Relaxed surfaces of InSbTe2 (R3m)

Miller indices refer to the conventional cell with roughly a = 4.4 Å, c = 24.3 Å. A slab's termination, or an adsorbate's site, needn't be the most stable one. Unless it was free, the lattice is the bulk crystal's, which may come from another functional.

A (12-38) slab (8 In, 8 Sb and 16 Te atoms), relaxed in r2SCAN+rVV10 with the first 12 atoms held:
32
Lattice="9.4889 0 0 -3.9496 10.7504 0 0 0 24.4186" pbc="T T F"
Te -1.435 8.188 10.42
In 3.541 0.429 10.833
Te 4.311 5.942 11.019
Sb 5.133 8.858 11.33
Te 0.539 1.07 11.703
In 1.566 4.061 12.116
Te 2.336 9.574 12.302
Sb 7.108 1.74 12.614
Te -1.435 4.702 12.986
In -0.409 7.694 13.399
Te 4.311 2.455 13.586
Sb 5.133 5.372 13.897
Te 6.287 5.656 7.264
Sb -2.541 8.41 7.736
Te 2.631 0.898 7.91
In 3.795 3.91 8.536
Te 4.415 9.433 8.502
Sb 0.124 1.6 8.854
Te 0.606 4.586 9.14
In 1.805 7.463 9.627
Te 6.282 2.235 9.822
Sb 7.243 5.027 9.914
Te 5.965 8.379 14.279
Te 2.285 6.04 14.732
In 1.614 0.624 14.772
Sb 2.905 8.797 15.044
Te 7.896 1.136 15.676
Te 0.071 9.577 15.797
In -0.478 4.076 15.934
Sb 5.307 2.085 16.267
Te 6.021 4.849 16.772
In -2.294 7.847 17.068
